Relaxed structures: Fm-3m Al(110) on Fm-3m KBr(110)

8 cells of Al(110) on 3 of KBr(110), with [001] along [1-1-2]; the film is strained by +0.8% and +0.8% in the plane and −0.4% along its normal. The learned potential PET-MAD placed the film on the substrate, for up to three pairs of terminations. DFT then relaxed up to 6 Å on each side of the interface, with the rest of the substrate held and the rest of the film rigid, and the same atoms of each slab alone.

The interface (Al72Br24K24), relaxed in r2SCAN+rVV10:
120
Lattice="4.6282 6.5452 0 -9.2563 6.5452 0 0 0 44.8" pbc="T T F"
Br -6.93 6.542 7.297
Br -2.302 6.542 7.297
Br 2.326 6.542 7.297
K -2.32 3.267 7.361
K 2.308 3.267 7.361
K -2.32 9.812 7.361
K -9.251 6.546 9.532
K -4.623 6.546 9.532
K 0.005 6.546 9.532
Br -4.631 3.275 9.568
Br -0.002 3.275 9.568
Br -4.631 9.82 9.568
K -2.314 3.273 11.894
K 2.314 3.273 11.894
Br -6.942 6.545 11.894
Br -2.314 6.545 11.894
Br 2.314 6.545 11.894
K -2.314 9.818 11.894
K 0 0 14.208
Br -4.628 3.273 14.208
Br 0 3.273 14.208
K -4.628 6.545 14.208
K 0 6.545 14.208
Br -4.628 9.818 14.208
K -2.314 3.273 16.522
K 2.314 3.273 16.522
Br -6.942 6.545 16.522
Br -2.314 6.545 16.522
Br 2.314 6.545 16.522
K -2.314 9.818 16.522
K 0 0 18.837
Br -4.628 3.273 18.837
Br 0 3.273 18.837
K -4.628 6.545 18.837
K 0 6.545 18.837
Br -4.628 9.818 18.837
Br 2.355 6.521 21.145
Br -2.317 6.554 21.093
K -2.298 3.256 21.171
K 2.308 3.276 21.181
Br -6.986 6.579 21.153
K -2.329 9.85 21.172
Br -4.628 3.289 23.276
K -4.615 6.553 23.307
K -0.009 6.575 23.286
K 4.617 6.543 23.513
Br 0.056 3.201 23.578
Br -4.7 9.891 23.577
Al -0.015 2.503 26.303
Al -4.675 10.504 26.299
Al 2.247 5.684 26.404
Al -6.94 7.314 26.403
Al -2.387 4.079 26.468
Al -2.304 8.915 26.467
Al -4.667 5.651 26.554
Al -0.029 7.337 26.558
Al 4.596 6.5 27.58
Al -0.047 4.853 27.733
Al -4.645 8.144 27.724
Al 2.337 8.164 27.679
Al -6.972 9.772 27.669
Al -2.402 11.377 27.678
Al -2.349 6.496 27.795
Al -0.031 9.769 27.803
Al -0.02 2.385 29.175
Al -2.339 4.037 29.232
Al 2.299 5.687 29.166
Al -6.99 7.309 29.164
Al -2.354 8.957 29.23
Al -4.672 10.609 29.174
Al -4.681 5.687 29.259
Al -0.012 7.308 29.26
Al -0.018 4.846 30.603
Al -2.346 6.497 30.624
Al -4.673 8.148 30.601
Al 2.299 8.127 30.6
Al -6.974 9.77 30.584
Al -0.032 9.77 30.625
Al -2.362 11.412 30.599
Al -4.659 13.042 30.582
Al -0.032 2.406 32.086
Al -2.346 4.042 32.086
Al -4.66 5.678 32.086
Al 2.282 5.678 32.086
Al -6.974 7.315 32.086
Al -0.032 7.315 32.086
Al -2.346 8.951 32.086
Al -4.66 10.587 32.086
Al -0.031 4.857 33.516
Al -2.345 6.494 33.516
Al -4.659 8.13 33.516
Al 2.283 8.13 33.516
Al -6.973 9.766 33.516
Al -0.031 9.766 33.516
Al -2.345 11.402 33.516
Al -4.659 13.039 33.516
Al -0.028 2.402 34.878
Al -2.342 4.038 34.878
Al -4.656 5.675 34.878
Al 2.286 5.675 34.878
Al -6.97 7.311 34.878
Al -0.028 7.311 34.878
Al -2.342 8.947 34.878
Al -4.656 10.584 34.878
Al -0.028 4.854 36.343
Al -2.342 6.491 36.343
Al -4.656 8.127 36.343
Al 2.286 8.127 36.343
Al -6.97 9.763 36.343
Al -0.028 9.763 36.343
Al -2.342 11.4 36.343
Al -4.656 13.036 36.343
Al -0.027 2.398 37.642
Al -2.341 4.034 37.642
Al -4.655 5.67 37.642
Al 2.287 5.67 37.642
Al -6.969 7.307 37.642
Al -0.027 7.307 37.642
Al -2.341 8.943 37.642
Al -4.655 10.579 37.642

The strained slab of Fm-3m Al(110) alone (Al72), relaxed in r2SCAN+rVV10:
72
Lattice="4.6282 6.5452 0 -9.2563 6.5452 0 0 0 25.6" pbc="T T F"
Al -0.034 2.404 7.149
Al -2.348 4.04 7.149
Al -4.662 5.676 7.149
Al 2.28 5.676 7.149
Al -6.976 7.312 7.149
Al -0.034 7.312 7.149
Al -2.348 8.949 7.149
Al -4.662 10.585 7.149
Al -0.034 4.858 8.435
Al -2.348 6.495 8.435
Al -4.662 8.131 8.435
Al 2.28 8.131 8.435
Al -6.976 9.767 8.435
Al -0.034 9.767 8.435
Al -2.348 11.403 8.435
Al -4.662 13.04 8.435
Al -0.035 2.404 9.919
Al -2.349 4.041 9.919
Al -4.663 5.677 9.919
Al 2.28 5.677 9.919
Al -6.977 7.313 9.919
Al -0.035 7.313 9.919
Al -2.349 8.95 9.919
Al -4.663 10.586 9.919
Al 2.279 3.223 11.313
Al -0.035 4.86 11.313
Al -2.349 6.496 11.313
Al 4.593 6.496 11.313
Al -4.663 8.132 11.313
Al 2.279 8.132 11.313
Al -0.035 9.769 11.313
Al -2.349 11.405 11.313
Al -0.037 2.407 12.794
Al -2.351 4.043 12.794
Al -4.665 5.679 12.794
Al 2.277 5.679 12.794
Al -6.979 7.315 12.794
Al -0.037 7.316 12.794
Al -2.351 8.952 12.794
Al -4.665 10.588 12.794
Al 2.279 3.222 14.225
Al -0.035 4.858 14.225
Al -2.349 6.494 14.225
Al 4.593 6.494 14.225
Al -4.663 8.131 14.225
Al 2.279 8.131 14.225
Al -0.035 9.767 14.225
Al -2.349 11.403 14.225
Al -0.033 2.403 15.586
Al -2.347 4.039 15.586
Al -4.661 5.675 15.586
Al 2.281 5.676 15.586
Al -6.975 7.312 15.586
Al -0.033 7.312 15.586
Al -2.347 8.948 15.586
Al -4.661 10.584 15.586
Al -0.033 4.855 17.052
Al -2.347 6.492 17.052
Al -4.661 8.128 17.052
Al 2.282 8.128 17.052
Al -6.975 9.764 17.052
Al -0.033 9.764 17.052
Al -2.347 11.4 17.052
Al -4.661 13.037 17.052
Al -0.032 2.399 18.351
Al -2.346 4.035 18.351
Al -4.66 5.671 18.351
Al 2.283 5.671 18.351
Al -6.974 7.308 18.351
Al -0.031 7.308 18.351
Al -2.346 8.944 18.351
Al -4.66 10.58 18.351
